Relaxed point defects in La3YO6 (R-3)

Each is one defect in a periodic cell, named by the atoms that it adds and removes. Nearby atoms may have rearranged, and its site needn't be the most stable one. Unless it was free, the lattice is the bulk crystal's, which may come from another functional.

V in place of one La atom (La17O36VY6, charge +1, atomic moments summing to 0.9 μB), loosely relaxed in r2SCAN:
60
Lattice="5.0726 -8.7861 0 -5.0726 -8.7861 0 0 0 -11.7856" pbc="T T T"
Y 0.071 -17.419 -11.712
O -1.294 -12.819 -11.252
O -0.621 -9.779 -10.888
O 2.022 -12.077 -10.794
O -3.562 -7.524 -10.534
La -2.438 -5.586 -10.375
La 1.632 -3.776 -10.357
La 1.063 -8.166 -10.299
O 0.689 -1.569 -10.311
Y -0.035 -11.712 -9.874
O 3.631 -8.047 -9.944
La 3.63 -10.813 -9.298
La -2.447 -9.102 -9.285
O -0.835 -7.209 -9.338
O -0.567 -4.221 -9.293
O 2.111 -5.998 -9.03
V -1.205 -15.332 -8.904
O 0.103 -14.04 -8.863
O 1.343 -10.094 -8.755
O -1.96 -11.416 -8.683
Y 0.033 -5.806 -7.816
O -0.917 -15.858 -7.178
O 3.843 -10.451 -6.997
O -3.087 -9.052 -6.973
La 0.878 -14.101 -6.466
O -1.808 -5.634 -6.55
La -2.539 -11.383 -6.373
La 1.536 -9.712 -6.428
O 0.623 -7.474 -6.407
O 1.022 -4.474 -6.31
Y -0.017 -0.069 -5.886
O 1.665 -12.015 -5.493
O -1.081 -13.152 -5.419
O -0.667 -10.097 -5.435
La -1.567 -7.867 -5.404
La 2.446 -6.212 -5.358
La -1.029 -3.545 -5.358
O -3.938 -7.121 -4.865
O 3.057 -8.534 -4.797
O 0.696 -1.858 -4.75
Y -0.004 -11.705 -3.967
O -1.271 -7.453 -3.078
O 1.929 -6.146 -3.099
O -0.861 -3.945 -3.032
O -1.79 -11.427 -2.594
O 0.664 -13.306 -2.518
O 1.05 -10.328 -2.492
La -3.559 -6.758 -2.494
La 2.56 -8.446 -2.447
La 0.898 -2.296 -2.412
Y -0.029 -5.845 -1.958
La -1.576 -13.661 -1.543
O -3.384 -9.013 -1.474
O -0.666 -15.922 -1.449
La 2.454 -12.035 -1.399
La -0.989 -9.381 -1.44
O 3.903 -10.105 -1.225
O -2.017 -5.577 -0.85
O 1.176 -4.251 -0.867
O 0.794 -7.709 -0.809

Cr in place of one Y atom (CrLa18O36Y5, charge +3), loosely relaxed in r2SCAN:
60
Lattice="5.0726 -8.7861 0 -5.0726 -8.7861 0 0 0 -11.7856" pbc="T T T"
Cr 0 -0.004 -11.783
O -1.25 -13.315 -10.931
O 2.013 -12.001 -10.931
O -0.761 -9.833 -10.928
O 3.577 -8.591 -10.687
O -4.154 -7.589 -10.695
O 0.582 -1.4 -10.691
La 0.924 -8.187 -10.332
La -2.476 -5.499 -10.322
La 1.555 -3.898 -10.322
Y 0.002 -11.717 -9.824
La -0.951 -15.252 -9.384
La 3.543 -10.774 -9.388
La -2.587 -9.118 -9.388
O -1.087 -7.254 -9.358
O 1.754 -6.111 -9.357
O -0.66 -4.22 -9.36
O 0.758 -13.666 -8.787
O -2.066 -11.392 -8.787
O 1.315 -10.087 -8.788
Y 0.001 -5.861 -7.829
O -0.774 -15.727 -7.061
O 3.862 -10.386 -7.063
O -3.082 -9.042 -7.061
La 0.959 -14.07 -6.396
La -2.522 -11.373 -6.396
La 1.565 -9.71 -6.397
O 0.664 -7.479 -6.419
O -1.734 -5.62 -6.423
O 1.07 -4.478 -6.419
Y 0.001 -0.004 -5.89
O -1.071 -13.1 -5.363
O 1.738 -11.954 -5.359
O -0.66 -10.097 -5.367
La -1.56 -7.867 -5.389
La 2.525 -6.205 -5.389
La -0.957 -3.5 -5.383
O 3.083 -8.535 -4.724
O -3.858 -7.191 -4.724
O 0.782 -1.851 -4.724
Y 0.001 -11.716 -3.955
O -1.311 -7.489 -2.999
O 2.068 -6.186 -2.997
O -0.756 -3.91 -2.995
O 0.661 -13.356 -2.423
O -1.751 -11.465 -2.428
O 1.088 -10.323 -2.427
La 2.592 -8.462 -2.395
La -3.542 -6.806 -2.393
La 0.955 -2.322 -2.399
Y -0.001 -5.859 -1.959
La -1.551 -13.678 -1.46
La 2.476 -12.077 -1.463
La -0.927 -9.388 -1.455
O -0.579 -16.175 -1.097
O 4.158 -9.986 -1.092
O -3.57 -8.986 -1.099
O 0.762 -7.744 -0.857
O -2.01 -5.574 -0.852
O 1.252 -4.262 -0.851

Cr in place of one Y atom (CrLa18O36Y5, charge +1, atomic moments summing to 1.8 μB), loosely relaxed in r2SCAN:
60
Lattice="5.0726 -8.7861 0 -5.0726 -8.7861 0 0 0 -11.7856" pbc="T T T"
Cr -5.058 -8.786 -11.778
O -1.231 -13.292 -10.931
O 2.009 -12.006 -10.933
O -0.738 -9.843 -10.931
O 3.533 -8.589 -10.632
O 0.614 -1.473 -10.611
O -4.068 -7.49 -10.542
La 0.971 -8.192 -10.331
La -2.495 -5.535 -10.329
La 1.553 -3.866 -10.329
Y 0.016 -11.713 -9.81
La -0.914 -15.266 -9.414
La 3.569 -10.755 -9.432
La -2.596 -9.099 -9.418
O 1.757 -6.118 -9.351
O -1.063 -7.241 -9.349
O -0.633 -4.218 -9.342
O -2.041 -11.405 -8.765
O 1.308 -10.083 -8.763
O 0.772 -13.631 -8.749
Y 0.015 -5.859 -7.853
O 3.87 -10.38 -7.053
O -0.754 -15.721 -7.037
O -3.067 -9.044 -7.038
La 0.962 -14.067 -6.389
La -2.503 -11.368 -6.399
La 1.58 -9.715 -6.394
O 0.674 -7.48 -6.415
O -1.723 -5.624 -6.421
O 1.082 -4.476 -6.417
Y -5.06 -8.79 -5.885
O -1.062 -13.101 -5.355
O 1.748 -11.951 -5.352
O -0.65 -10.1 -5.361
La -1.553 -7.865 -5.385
La 2.53 -6.214 -5.385
La -0.941 -3.5 -5.386
O 3.092 -8.533 -4.74
O -3.841 -7.194 -4.727
O 0.788 -1.859 -4.742
Y 0.01 -11.719 -3.922
O -1.283 -7.49 -3.017
O 2.069 -6.173 -3.015
O -0.74 -3.951 -3.031
O 0.66 -13.36 -2.432
O -1.733 -11.459 -2.424
O 1.086 -10.335 -2.425
La 2.628 -8.481 -2.362
La 0.934 -2.305 -2.366
La -3.548 -6.827 -2.345
Y 0.014 -5.867 -1.963
La 2.526 -12.041 -1.454
La -1.528 -13.712 -1.447
La -0.95 -9.38 -1.446
O -0.589 -16.104 -1.156
O 4.095 -10.085 -1.231
O -3.51 -8.987 -1.134
O -1.983 -5.571 -0.85
O 0.769 -7.739 -0.849
O 1.258 -4.281 -0.848

Cr in place of one Y atom (CrLa18O36Y5, atomic moments summing to 2.7 μB), loosely relaxed in r2SCAN:
60
Lattice="5.0726 -8.7861 0 -5.0726 -8.7861 0 0 0 -11.7856" pbc="T T T"
Cr -5.059 -8.788 -11.779
O -1.226 -13.299 -10.933
O 2.005 -12.003 -10.932
O -0.737 -9.853 -10.932
O 3.447 -8.567 -10.539
O -4.05 -7.476 -10.525
O 0.643 -1.533 -10.529
La 0.989 -8.198 -10.333
La -2.499 -5.54 -10.327
La 1.553 -3.849 -10.328
Y 0.014 -11.717 -9.808
La -0.922 -15.286 -9.432
La 3.571 -10.74 -9.436
La -2.607 -9.12 -9.435
O -1.072 -7.239 -9.34
O 1.75 -6.116 -9.337
O -0.635 -4.228 -9.34
O 0.779 -13.626 -8.742
O -2.023 -11.423 -8.742
O 1.285 -10.098 -8.742
Y 0.012 -5.86 -7.862
O -0.753 -15.723 -7.035
O 3.866 -10.379 -7.039
O -3.071 -9.052 -7.037
La 0.96 -14.07 -6.394
La -2.503 -11.363 -6.392
La 1.582 -9.719 -6.393
O 0.675 -7.479 -6.415
O -1.723 -5.623 -6.418
O 1.08 -4.475 -6.416
Y -5.059 -8.79 -5.886
O -1.058 -13.102 -5.36
O 1.75 -11.951 -5.355
O -0.65 -10.099 -5.363
La -1.556 -7.861 -5.385
La 2.53 -6.214 -5.388
La -0.935 -3.499 -5.38
O 3.095 -8.525 -4.742
O -3.839 -7.195 -4.739
O 0.784 -1.855 -4.741
Y 0.013 -11.718 -3.915
O -1.258 -7.476 -3.039
O 2.049 -6.157 -3.037
O -0.751 -3.951 -3.035
O 0.66 -13.35 -2.437
O -1.726 -11.462 -2.439
O 1.097 -10.336 -2.438
La 2.641 -8.46 -2.343
La -3.545 -6.84 -2.341
La 0.946 -2.287 -2.347
Y 0.012 -5.86 -1.968
La 2.526 -12.037 -1.452
La -1.528 -13.731 -1.45
La -0.965 -9.376 -1.448
O -0.615 -16.045 -1.242
O 4.077 -10.102 -1.245
O -3.422 -9.01 -1.233
O 0.766 -7.726 -0.849
O -1.98 -5.574 -0.847
O 1.252 -4.277 -0.845

Cr in place of one Y atom (CrLa18O36Y5, charge +2, atomic moments summing to 0.9 μB), loosely relaxed in r2SCAN:
60
Lattice="5.0726 -8.7861 0 -5.0726 -8.7861 0 0 0 -11.7856" pbc="T T T"
Cr -5.061 -8.777 -11.784
O -1.254 -13.314 -10.94
O 1.999 -12.012 -10.936
O -0.757 -9.845 -10.933
O 0.579 -1.413 -10.733
O 3.525 -8.595 -10.612
O -4.114 -7.564 -10.631
La 0.953 -8.205 -10.337
La -2.494 -5.523 -10.33
La 1.548 -3.892 -10.325
Y -0.005 -11.727 -9.827
La -0.942 -15.277 -9.4
La 3.537 -10.756 -9.419
La -2.597 -9.11 -9.417
O -1.088 -7.257 -9.354
O 1.745 -6.116 -9.363
O -0.655 -4.226 -9.365
O 0.76 -13.657 -8.775
O -2.072 -11.403 -8.784
O 1.298 -10.108 -8.775
Y 0 -5.867 -7.846
O 3.857 -10.387 -7.066
O -3.079 -9.048 -7.061
O -0.777 -15.726 -7.047
La 0.952 -14.079 -6.4
La -2.526 -11.376 -6.399
La 1.57 -9.719 -6.398
O 0.665 -7.484 -6.423
O -1.736 -5.626 -6.429
O 1.067 -4.484 -6.423
Y -0.001 -0.01 -5.897
O -1.071 -13.103 -5.365
O 1.735 -11.96 -5.361
O -0.663 -10.106 -5.37
La -1.564 -7.87 -5.396
La 2.523 -6.211 -5.385
La -0.955 -3.505 -5.385
O 3.081 -8.54 -4.733
O -3.853 -7.201 -4.727
O 0.776 -1.858 -4.74
Y 0 -11.722 -3.943
O -1.299 -7.482 -3.019
O 2.078 -6.182 -3.001
O -0.755 -3.937 -3.017
O 0.653 -13.365 -2.428
O -1.745 -11.468 -2.424
O 1.085 -10.332 -2.435
La 2.6 -8.487 -2.375
La -3.528 -6.822 -2.375
La 0.932 -2.308 -2.38
Y 0.008 -5.865 -1.967
La -1.55 -13.683 -1.468
La 2.5 -12.063 -1.462
La -0.957 -9.384 -1.45
O 4.109 -10.035 -1.188
O -3.517 -8.979 -1.163
O -0.58 -16.182 -1.058
O 0.757 -7.748 -0.855
O -1.994 -5.575 -0.854
O 1.25 -4.277 -0.848

Cr in place of one Y atom (CrLa18O36Y5, charge -1, atomic moments summing to 3.4 μB), loosely relaxed in r2SCAN:
60
Lattice="5.0726 -8.7861 0 -5.0726 -8.7861 0 0 0 -11.7856" pbc="T T T"
O 1.974 -11.995 -10.955
O -1.246 -13.314 -10.939
O -0.782 -9.85 -10.946
O 3.337 -8.54 -10.363
O -3.996 -7.402 -10.36
La 0.951 -8.195 -10.337
La -2.505 -5.512 -10.319
La 1.548 -3.852 -10.338
O 0.673 -1.61 -10.344
Y -0.016 -11.717 -9.821
La -0.947 -15.276 -9.281
La 3.524 -10.792 -9.347
La -2.594 -9.112 -9.276
O -1.073 -7.242 -9.311
O 1.759 -6.105 -9.296
O -0.64 -4.254 -9.343
O 0.751 -13.598 -8.726
O -2.015 -11.433 -8.699
O 1.215 -10.108 -8.74
Y 0.019 -5.859 -7.852
O 3.737 -10.521 -7.084
O -0.71 -15.838 -6.976
O -3.139 -9.007 -6.979
O -1.722 -5.605 -6.475
La 0.978 -14.108 -6.374
La -2.565 -11.332 -6.378
La 1.578 -9.717 -6.408
O 0.679 -7.479 -6.419
O 1.085 -4.473 -6.414
Cr -0.018 -0.061 -5.937
O -1.083 -13.104 -5.404
O 1.726 -11.97 -5.354
O -0.68 -10.094 -5.382
La -1.591 -7.855 -5.405
La 2.576 -6.255 -5.434
La -0.982 -3.477 -5.449
O 0.696 -1.751 -4.858
O 3.114 -8.573 -4.818
O -3.698 -6.974 -4.707
Y -0.011 -11.722 -3.959
O -1.211 -7.471 -3.063
O 2.017 -6.142 -3.107
O -0.755 -3.979 -3.096
O 0.64 -13.309 -2.453
O -1.764 -11.47 -2.533
O 1.074 -10.334 -2.503
La 2.592 -8.46 -2.515
La -3.518 -6.767 -2.459
La 0.943 -2.295 -2.536
Y 0.015 -5.856 -1.992
O -0.671 -15.955 -1.458
La -1.555 -13.716 -1.478
La 2.51 -12.055 -1.483
O 4.003 -10.172 -1.455
La -0.956 -9.381 -1.484
O -3.339 -9.037 -1.46
O 0.776 -7.724 -0.867
O 1.237 -4.253 -0.874
O -1.969 -5.57 -0.85
Y -5.07 -8.786 -0.013

Cr in place of one Y atom (CrLa18O36Y5, charge -3, atomic moments summing to 3.4 μB), loosely relaxed in r2SCAN:
60
Lattice="5.0726 -8.7861 0 -5.0726 -8.7861 0 0 0 -11.7856" pbc="T T T"
O -1.24 -13.344 -10.937
O 1.975 -11.963 -10.936
O -0.78 -9.863 -10.93
O 3.281 -8.57 -10.583
O -4.018 -7.385 -10.417
O 0.649 -1.632 -10.417
La 0.96 -8.229 -10.296
La -2.533 -5.48 -10.276
La 1.544 -3.865 -10.286
Y -0.028 -11.752 -9.823
O -1.089 -7.216 -9.364
La -0.975 -15.354 -9.264
La 3.541 -10.693 -9.274
La -2.596 -9.118 -9.308
O 1.728 -6.116 -9.338
O -0.657 -4.212 -9.321
O 0.745 -13.604 -8.725
O -2.032 -11.473 -8.745
O 1.17 -10.192 -8.702
Y -0.008 -5.86 -7.873
O -2.645 -9.054 -7.062
O -0.774 -15.481 -6.901
O 3.795 -10.607 -6.933
Cr 4.291 -8.666 -6.736
O -1.727 -5.553 -6.507
O 1.112 -4.493 -6.508
La 1.476 -9.715 -6.38
O 0.582 -7.442 -6.393
La 0.977 -14.014 -6.329
La -2.508 -11.312 -6.338
La -1.593 -7.818 -5.386
La 2.487 -6.184 -5.399
La -0.909 -3.52 -5.371
O -1.096 -13.049 -5.278
O 1.741 -11.948 -5.256
O -0.658 -10.07 -5.189
O 2.925 -8.509 -4.843
O -3.622 -6.824 -4.664
O 0.961 -2.202 -4.67
Y 0.009 -11.719 -3.862
O 1.993 -6.115 -3.052
O -1.181 -7.467 -3
O -0.777 -4.041 -3.013
La 2.58 -8.454 -2.528
O 0.676 -13.307 -2.362
O -1.687 -11.507 -2.361
O 1.106 -10.334 -2.417
La -3.477 -6.748 -2.431
La 1.006 -2.389 -2.438
Y 0.017 -5.878 -1.912
O -0.644 -15.972 -1.526
O 4.023 -10.166 -1.533
La -0.938 -9.38 -1.452
O -3.304 -9.037 -1.47
La -1.529 -13.752 -1.426
La 2.539 -12.044 -1.429
O 0.792 -7.735 -0.828
O -1.96 -5.579 -0.785
O 1.248 -4.296 -0.81
Y -5.063 -8.793 -0.062

Cr in place of one Y atom (CrLa18O36Y5, charge -2, atomic moments summing to 3.9 μB), loosely relaxed in r2SCAN:
60
Lattice="5.0726 -8.7861 0 -5.0726 -8.7861 0 0 0 -11.7856" pbc="T T T"
O -1.226 -13.31 -10.935
O 1.996 -11.978 -10.937
O -0.775 -9.858 -10.935
O 3.328 -8.547 -10.399
O -4.002 -7.394 -10.39
O 0.668 -1.63 -10.403
La 0.953 -8.207 -10.318
La -2.51 -5.518 -10.309
La 1.555 -3.857 -10.308
Y -0.002 -11.714 -9.813
O -1.079 -7.236 -9.35
La -0.943 -15.25 -9.314
La 3.532 -10.773 -9.344
La -2.586 -9.115 -9.331
O 1.745 -6.112 -9.339
O -0.652 -4.228 -9.35
O 0.775 -13.579 -8.737
O -2.005 -11.434 -8.732
O 1.234 -10.116 -8.733
Y 0.003 -5.856 -7.876
O -0.791 -15.634 -7.021
O 3.767 -10.519 -7.023
O -2.96 -8.989 -7.026
Cr -0.034 -0.103 -6.871
O 0.631 -7.483 -6.491
O -1.719 -5.573 -6.494
O 1.1 -4.501 -6.488
La 0.955 -14.068 -6.348
La -2.528 -11.352 -6.344
La 1.551 -9.719 -6.341
La -1.58 -7.83 -5.409
La 2.527 -6.237 -5.42
La -0.926 -3.499 -5.39
O -1.085 -13.091 -5.319
O 1.739 -11.963 -5.296
O -0.666 -10.087 -5.309
O 2.74 -8.502 -4.708
O -3.641 -6.887 -4.696
O 0.911 -2.15 -4.707
Y -0.006 -11.716 -3.906
O 1.995 -6.091 -3.059
O -1.192 -7.471 -3.047
O -0.803 -4.022 -3.044
La 2.542 -8.45 -2.459
La -3.505 -6.764 -2.453
La 0.963 -2.369 -2.464
O 0.655 -13.313 -2.417
O -1.721 -11.479 -2.422
O 1.051 -10.342 -2.421
Y 0.001 -5.86 -1.953
O -0.659 -15.946 -1.458
La -1.541 -13.724 -1.467
La 2.51 -12.037 -1.47
O 3.996 -10.171 -1.457
La -0.97 -9.37 -1.459
O -3.337 -9.034 -1.457
O 0.763 -7.713 -0.829
O -1.988 -5.579 -0.827
O 1.232 -4.277 -0.826
Y 5.071 -8.785 -0.038

Fe in place of one Y atom (FeLa18O36Y5, charge -1, atomic moments summing to 3.9 μB), loosely relaxed in r2SCAN:
60
Lattice="5.0726 -8.7861 0 -5.0726 -8.7861 0 0 0 -11.7856" pbc="T T T"
O -1.232 -13.302 -10.94
O 1.986 -11.985 -10.937
O -0.768 -9.855 -10.934
O 0.634 -1.558 -10.479
O 3.309 -8.553 -10.375
O -3.976 -7.383 -10.368
La 0.957 -8.195 -10.32
La -2.502 -5.523 -10.309
La 1.544 -3.841 -10.324
Y -0.007 -11.714 -9.809
La -0.926 -15.3 -9.438
La 3.547 -10.722 -9.425
La -2.63 -9.1 -9.428
O -1.076 -7.233 -9.296
O 1.73 -6.091 -9.32
O -0.638 -4.218 -9.31
O 0.769 -13.578 -8.715
O -2.033 -11.433 -8.725
O 1.231 -10.119 -8.706
Y 0.009 -5.85 -7.858
O -0.758 -15.72 -7.03
O 3.849 -10.375 -7.031
O -3.084 -9.059 -7.029
La 0.952 -14.067 -6.407
La -2.518 -11.366 -6.391
La 1.569 -9.723 -6.39
O 0.667 -7.479 -6.41
O -1.733 -5.619 -6.415
O 1.069 -4.473 -6.399
Y 0.001 -0.004 -5.89
O -1.069 -13.105 -5.384
O 1.738 -11.956 -5.366
O -0.664 -10.099 -5.376
La -1.565 -7.856 -5.395
La 2.52 -6.212 -5.394
La -0.948 -3.503 -5.374
O 3.086 -8.517 -4.755
O -3.844 -7.2 -4.755
O 0.766 -1.857 -4.753
Y -0.007 -11.728 -3.927
O -1.228 -7.457 -3.08
O 2.037 -6.143 -3.059
O -0.766 -3.998 -3.068
O 0.64 -13.36 -2.475
O -1.729 -11.486 -2.465
O 1.078 -10.343 -2.489
La 2.633 -8.477 -2.355
La -3.544 -6.854 -2.359
La 0.928 -2.275 -2.346
Y 0.009 -5.862 -1.975
La -1.54 -13.734 -1.459
La 2.502 -12.054 -1.477
La -0.957 -9.382 -1.465
O 3.978 -10.194 -1.415
O -3.307 -9.023 -1.409
O -0.632 -16.018 -1.304
O 0.77 -7.722 -0.852
O -1.982 -5.591 -0.847
O 1.234 -4.275 -0.843
Fe 0.001 -0.002 0.001

Fe in place of one Y atom (FeLa18O36Y5, charge +1, atomic moments summing to 3.9 μB), loosely relaxed in r2SCAN:
60
Lattice="5.0726 -8.7861 0 -5.0726 -8.7861 0 0 0 -11.7856" pbc="T T T"
Fe 0.001 -0.002 -11.784
O -1.253 -13.297 -10.938
O 1.983 -11.997 -10.934
O -0.759 -9.837 -10.929
O 0.579 -1.404 -10.699
O 3.42 -8.571 -10.51
O -4.056 -7.472 -10.513
La 0.962 -8.192 -10.337
La -2.507 -5.519 -10.325
La 1.541 -3.874 -10.33
Y -0.014 -11.711 -9.815
La -0.943 -15.274 -9.412
La 3.52 -10.737 -9.417
La -2.6 -9.083 -9.416
O 1.734 -6.091 -9.36
O -1.085 -7.236 -9.334
O -0.643 -4.206 -9.349
O 0.755 -13.62 -8.751
O -2.084 -11.405 -8.773
O 1.272 -10.109 -8.745
Y 0.005 -5.85 -7.854
O 3.849 -10.374 -7.053
O -0.77 -15.718 -7.035
O -3.08 -9.043 -7.046
La 0.955 -14.067 -6.399
La -2.524 -11.368 -6.397
La 1.565 -9.716 -6.387
O 0.668 -7.475 -6.422
O -1.733 -5.618 -6.427
O 1.072 -4.478 -6.411
Y 0.001 -0.003 -5.89
O -1.07 -13.1 -5.372
O 1.738 -11.956 -5.353
O -0.666 -10.101 -5.362
La -1.562 -7.861 -5.397
La 2.527 -6.209 -5.388
La -0.95 -3.502 -5.385
O 0.777 -1.858 -4.751
O 3.082 -8.533 -4.737
O -3.846 -7.199 -4.734
Y -0.003 -11.728 -3.931
O -1.268 -7.467 -3.04
O 2.087 -6.174 -3.01
O -0.753 -3.958 -3.034
O 1.086 -10.34 -2.451
O 0.646 -13.37 -2.435
O -1.734 -11.487 -2.425
La 2.606 -8.496 -2.365
La -3.517 -6.84 -2.367
La 0.942 -2.3 -2.377
Y 0.016 -5.866 -1.968
La -1.536 -13.704 -1.454
La 2.508 -12.056 -1.461
La -0.963 -9.387 -1.447
O 4.059 -10.106 -1.268
O -3.419 -9.006 -1.275
O -0.576 -16.173 -1.083
O 0.761 -7.742 -0.856
O -1.98 -5.577 -0.85
O 1.256 -4.278 -0.848

Fe in place of one Y atom (FeLa18O36Y5, charge +3, atomic moments summing to 2 μB), loosely relaxed in r2SCAN:
60
Lattice="5.0726 -8.7861 0 -5.0726 -8.7861 0 0 0 -11.7856" pbc="T T T"
Fe 0.001 -0.002 -11.784
O -1.253 -13.304 -10.929
O 2.002 -12.012 -10.926
O -0.752 -9.845 -10.929
O 3.538 -8.587 -10.657
O -4.133 -7.561 -10.657
O 0.594 -1.433 -10.654
La 0.941 -8.199 -10.343
La -2.485 -5.52 -10.337
La 1.544 -3.879 -10.336
Y 0.002 -11.721 -9.818
La -0.947 -15.265 -9.428
La 3.545 -10.766 -9.422
La -2.593 -9.119 -9.435
O -1.085 -7.249 -9.351
O -0.654 -4.227 -9.354
O 1.742 -6.114 -9.346
O 0.766 -13.672 -8.78
O -2.068 -11.401 -8.771
O 1.303 -10.085 -8.777
Y -0.004 -5.868 -7.867
O -0.766 -15.723 -7.043
O 3.843 -10.378 -7.041
O -3.076 -9.071 -7.037
La 0.954 -14.099 -6.42
La -2.508 -11.368 -6.413
La 1.56 -9.7 -6.423
O 0.656 -7.465 -6.403
O -1.731 -5.608 -6.404
O 1.035 -4.473 -6.393
Y 0.002 -0.003 -5.891
O -1.033 -13.104 -5.39
O 1.736 -11.968 -5.376
O -0.651 -10.113 -5.383
La -1.554 -7.88 -5.363
La 2.512 -6.209 -5.372
La -0.951 -3.472 -5.363
O 3.078 -8.505 -4.748
O -3.838 -7.197 -4.744
O 0.773 -1.854 -4.741
Y 0.006 -11.71 -3.916
O -1.298 -7.489 -3.01
O 2.069 -6.177 -3.014
O -0.764 -3.907 -3.006
O 0.656 -13.35 -2.428
O -1.741 -11.46 -2.44
O 1.087 -10.328 -2.431
La -3.541 -6.813 -2.36
La 0.946 -2.312 -2.359
La 2.599 -8.459 -2.349
Y 0 -5.856 -1.963
La -1.546 -13.694 -1.448
La 2.489 -12.058 -1.447
La -0.941 -9.374 -1.443
O -0.592 -16.142 -1.13
O 4.136 -10.015 -1.126
O -3.535 -8.991 -1.128
O 0.756 -7.733 -0.857
O -1.999 -5.565 -0.858
O 1.253 -4.269 -0.854

Fe in place of one Y atom (FeLa18O36Y5, charge -3, atomic moments summing to 2.4 μB), loosely relaxed in r2SCAN:
60
Lattice="5.0726 -8.7861 0 -5.0726 -8.7861 0 0 0 -11.7856" pbc="T T T"
Y -5.056 -8.766 -11.705
O -1.233 -13.265 -10.999
O 1.988 -11.989 -10.992
O -0.736 -9.85 -10.979
La 1.55 -3.82 -10.356
O 3.352 -8.527 -10.278
La 0.995 -8.185 -10.348
O -3.973 -7.39 -10.287
La -2.5 -5.516 -10.344
O 0.679 -1.602 -10.273
Y 0.013 -11.708 -9.873
La -0.968 -15.17 -9.35
La 3.509 -10.813 -9.356
O -1.023 -7.215 -9.414
O 1.729 -6.062 -9.41
O -0.633 -4.248 -9.417
La -2.496 -9.124 -9.343
O 0.81 -13.534 -8.79
O 1.189 -10.1 -8.754
O -1.964 -11.489 -8.748
Y 0.023 -5.84 -7.919
O -0.949 -15.321 -7.116
O 3.634 -10.699 -7.121
O -2.671 -9.046 -7.114
O -1.741 -5.598 -6.613
O 0.666 -7.466 -6.501
O 1.091 -4.456 -6.503
La 0.927 -14.046 -6.403
La -2.501 -11.301 -6.412
La 1.569 -9.749 -6.411
La -1.576 -7.813 -5.462
La 2.518 -6.176 -5.458
La -0.987 -3.533 -5.429
O -1.142 -13.034 -5.291
O 1.682 -11.987 -5.33
O -0.613 -10.069 -5.302
Fe 4.576 -9.396 -4.796
O 2.983 -8.469 -4.841
O -3.594 -6.793 -4.751
O 0.86 -1.909 -4.828
Y -0.015 -11.709 -3.916
O -1.225 -7.497 -3.051
O 2.01 -6.162 -3.067
O -0.739 -4.041 -3.068
O -1.775 -11.444 -2.476
La 2.66 -8.502 -2.466
La -3.579 -6.841 -2.51
La 0.888 -2.243 -2.468
O 0.614 -13.343 -2.434
O 1.094 -10.351 -2.441
Y 0.006 -5.885 -1.982
La -1.59 -13.709 -1.506
La 2.519 -12.106 -1.509
La -0.944 -9.372 -1.497
O -0.697 -15.938 -1.325
O -3.309 -9.031 -1.31
O 3.981 -10.223 -1.22
O 0.798 -7.73 -0.854
O -2.002 -5.626 -0.869
O 1.207 -4.267 -0.856

Fe in place of one Y atom (FeLa18O36Y5, atomic moments summing to 4.8 μB), loosely relaxed in r2SCAN:
60
Lattice="5.0726 -8.7861 0 -5.0726 -8.7861 0 0 0 -11.7856" pbc="T T T"
Fe 0.001 -0.002 -11.783
O -1.24 -13.296 -10.935
O 1.994 -12 -10.935
O -0.755 -9.852 -10.934
O 3.408 -8.563 -10.501
O -4.047 -7.457 -10.498
O 0.636 -1.547 -10.505
La 0.969 -8.196 -10.331
La -2.504 -5.535 -10.323
La 1.536 -3.853 -10.323
Y 0.004 -11.714 -9.811
La -0.941 -15.281 -9.417
La 3.558 -10.749 -9.42
La -2.614 -9.116 -9.419
O -1.083 -7.24 -9.329
O 1.738 -6.112 -9.329
O -0.649 -4.228 -9.326
O 0.765 -13.616 -8.74
O -2.029 -11.426 -8.739
O 1.268 -10.102 -8.735
Y 0.001 -5.861 -7.86
O -0.765 -15.721 -7.035
O 3.853 -10.378 -7.04
O -3.083 -9.052 -7.037
La 0.951 -14.067 -6.402
La -2.513 -11.366 -6.395
La 1.566 -9.718 -6.391
O 0.664 -7.48 -6.413
O -1.735 -5.621 -6.418
O 1.069 -4.476 -6.412
Y 0.002 -0.003 -5.89
O -1.069 -13.101 -5.37
O 1.737 -11.955 -5.365
O -0.661 -10.097 -5.37
La -1.564 -7.861 -5.394
La 2.518 -6.212 -5.39
La -0.952 -3.504 -5.385
O 0.77 -1.858 -4.751
O 3.084 -8.525 -4.748
O -3.849 -7.195 -4.747
Y 0.001 -11.717 -3.923
O -1.265 -7.472 -3.051
O 2.031 -6.152 -3.045
O -0.762 -3.961 -3.046
O 0.652 -13.349 -2.456
O -1.736 -11.465 -2.455
O 1.086 -10.336 -2.454
La 2.623 -8.461 -2.365
La -3.556 -6.831 -2.365
La 0.941 -2.292 -2.371
Y -0.002 -5.862 -1.971
La -1.533 -13.724 -1.461
La 2.509 -12.042 -1.462
La -0.968 -9.379 -1.455
O -0.633 -16.029 -1.276
O 4.05 -10.121 -1.281
O -3.406 -9.014 -1.28
O 0.759 -7.726 -0.853
O -1.992 -5.577 -0.849
O 1.242 -4.277 -0.849
